Relaxed crystal structures

Sr9YV6O26 (Pm), relaxed in r2SCAN+U:
{"group": "Pm", "cell": {"a": 9.947, "b": 7.355, "c": 10.001, "beta": 119.7}, "sites": [["Sr", "1a", 0, 0, 0], ["Sr", "1a", 0.2266, 0, 0.7354], ["Sr", "1a", 0.4982, 0, 0.2378], ["Sr", "1b", 0.2425, 0.5, 0.2212], ["Sr", "1b", 0.4571, 0.5, 0.9752], ["Sr", "2c", 0.5693, 0.2528, 0.6541], ["Sr", "2c", 0.8992, 0.2503, 0.3101], ["Y", "1b", 0.9992, 0.5, 0.7485], ["V", "1a", 0.2701, 0, 0.3865], ["V", "1a", 0.6039, 0, 0.9509], ["V", "1a", 0.8472, 0, 0.6223], ["V", "1b", 0.202, 0.5, 0.5856], ["V", "1b", 0.6404, 0.5, 0.3596], ["V", "1b", 0.8677, 0.5, 0.0134], ["O", "1a", 0.0723, 0, 0.305], ["O", "1a", 0.2465, 0, 0.9933], ["O", "1a", 0.3647, 0, 0.5843], ["O", "1a", 0.6488, 0, 0.5281], ["O", "1a", 0.7096, 0, 0.8568], ["O", "1a", 0.7184, 0, 0.1475], ["O", "1a", 0.9141, 0, 0.4953], ["O", "1b", 0.1098, 0.5, 0.3891], ["O", "1b", 0.2018, 0.5, 0.9587], ["O", "1b", 0.3997, 0.5, 0.6703], ["O", "1b", 0.5533, 0.5, 0.4698], ["O", "1b", 0.7518, 0.5, 0.0946], ["O", "1b", 0.7765, 0.5, 0.8136], ["O", "1b", 0.8397, 0.5, 0.4672], ["O", "2c", 0.1364, 0.3198, 0.6446], ["O", "2c", 0.3332, 0.1845, 0.3312], ["O", "2c", 0.4862, 0.1849, 0.8888], ["O", "2c", 0.5854, 0.3168, 0.2405], ["O", "2c", 0.9131, 0.189, 0.7378], ["O", "2c", 0.983, 0.3143, 0.087]]}

Y6GeV5O24 (I-4m2), relaxed in r2SCAN+U:
{"group": "I-4m2", "cell": {"a": 7.128, "c": 18.933}, "sites": [["Ge", "2a", 0, 0, 0], ["V", "4e", 0, 0, 0.3336], ["V", "4f", 0, 0.5, 0.0832], ["V", "2d", 0, 0.5, 0.75], ["Y", "4e", 0, 0, 0.1667], ["Y", "2b", 0, 0, 0.5], ["Y", "2c", 0, 0.5, 0.25], ["Y", "4f", 0, 0.5, 0.5835], ["O", "8i", 0.1852, 0, 0.0605], ["O", "8i", 0.1836, 0, 0.3915], ["O", "8i", 0.1847, 0, 0.7239], ["O", "8i", 0.3161, 0, 0.8589], ["O", "8i", 0.3159, 0, 0.5256], ["O", "8i", 0.3156, 0, 0.1926]]}

Y6GeV5O24 (P-1), relaxed in r2SCAN+U:
{"group": "P-1", "cell": {"a": 11.704, "b": 14.255, "c": 6.31, "alpha": 90.01, "beta": 74.35, "gamma": 72.28}, "sites": [["Ge", "2i", 0.8336, 0.7917, 0.2083], ["V", "2i", 0.8321, 0.292, 0.2069], ["V", "2i", 0.167, 0.9575, 0.5433], ["V", "2i", 0.1669, 0.459, 0.5432], ["V", "2i", 0.5009, 0.1249, 0.8728], ["V", "2i", 0.4998, 0.6249, 0.8753], ["Y", "2i", 0.8335, 0.7917, 0.7084], ["Y", "2i", 0.8346, 0.2913, 0.7073], ["Y", "2i", 0.1668, 0.9593, 0.0419], ["Y", "2i", 0.1668, 0.4573, 0.042], ["Y", "2i", 0.4985, 0.1255, 0.3752], ["Y", "2i", 0.4997, 0.6249, 0.3752], ["O", "2i", 0.9571, 0.7607, 0.328], ["O", "2i", 0.7097, 0.8226, 0.4513], ["O", "2i", 0.8334, 0.8844, 0.0271], ["O", "2i", 0.8333, 0.6989, 0.0273], ["O", "2i", 0.9556, 0.2612, 0.3162], ["O", "2i", 0.7101, 0.3225, 0.4429], ["O", "2i", 0.8323, 0.3841, 0.0339], ["O", "2i", 0.8323, 0.1998, 0.034], ["O", "2i", 0.2897, 0.9269, 0.655], ["O", "2i", 0.0439, 0.9882, 0.7775], ["O", "2i", 0.1669, 0.05, 0.3721], ["O", "2i", 0.1666, 0.866, 0.3691], ["O", "2i", 0.2896, 0.4283, 0.6551], ["O", "2i", 0.0439, 0.4899, 0.7774], ["O", "2i", 0.1666, 0.5507, 0.3691], ["O", "2i", 0.1668, 0.3666, 0.372], ["O", "2i", 0.6231, 0.0941, 0.9858], ["O", "2i", 0.3777, 0.1556, 0.1057], ["O", "2i", 0.5008, 0.217, 0.6994], ["O", "2i", 0.501, 0.0326, 0.7001], ["O", "2i", 0.6227, 0.5944, 0.9867], ["O", "2i", 0.3774, 0.6556, 0.11], ["O", "2i", 0.5002, 0.717, 0.7022], ["O", "2i", 0.5, 0.5329, 0.7015]]}

Y6TiV5O24 (I-4m2), relaxed in r2SCAN+U:
{"group": "I-4m2", "cell": {"a": 7.142, "c": 19.002}, "sites": [["Ti", "2a", 0, 0, 0], ["V", "4e", 0, 0, 0.3335], ["V", "4f", 0, 0.5, 0.0828], ["V", "2d", 0, 0.5, 0.75], ["Y", "4e", 0, 0, 0.1671], ["Y", "2b", 0, 0, 0.5], ["Y", "2c", 0, 0.5, 0.25], ["Y", "4f", 0, 0.5, 0.5854], ["O", "8i", 0.1893, 0, 0.0628], ["O", "8i", 0.183, 0, 0.3912], ["O", "8i", 0.1847, 0, 0.7239], ["O", "8i", 0.3162, 0, 0.8594], ["O", "8i", 0.316, 0, 0.5254], ["O", "8i", 0.3153, 0, 0.1933]]}

Y6CoV5O24 (F222), relaxed in r2SCAN+U:
{"group": "F222", "cell": {"a": 10.026, "b": 10.116, "c": 18.876}, "sites": [["Y", "4a", 0, 0, 0], ["Y", "4c", 0.25, 0.25, 0.25], ["Y", "8g", 0, 0, 0.3328], ["Y", "8h", 0.25, 0.25, 0.5833], ["Co", "4d", 0.25, 0.25, 0.75], ["V", "4b", 0, 0, 0.5], ["V", "8g", 0, 0, 0.1665], ["V", "8h", 0.25, 0.25, 0.0835], ["O", "16k", 0.0909, 0.0925, 0.8916], ["O", "16k", 0.091, 0.0927, 0.2248], ["O", "16k", 0.0918, 0.0919, 0.5581], ["O", "16k", 0.1563, 0.1594, 0.3586], ["O", "16k", 0.1584, 0.1574, 0.0257], ["O", "16k", 0.1702, 0.1502, 0.6894]]}
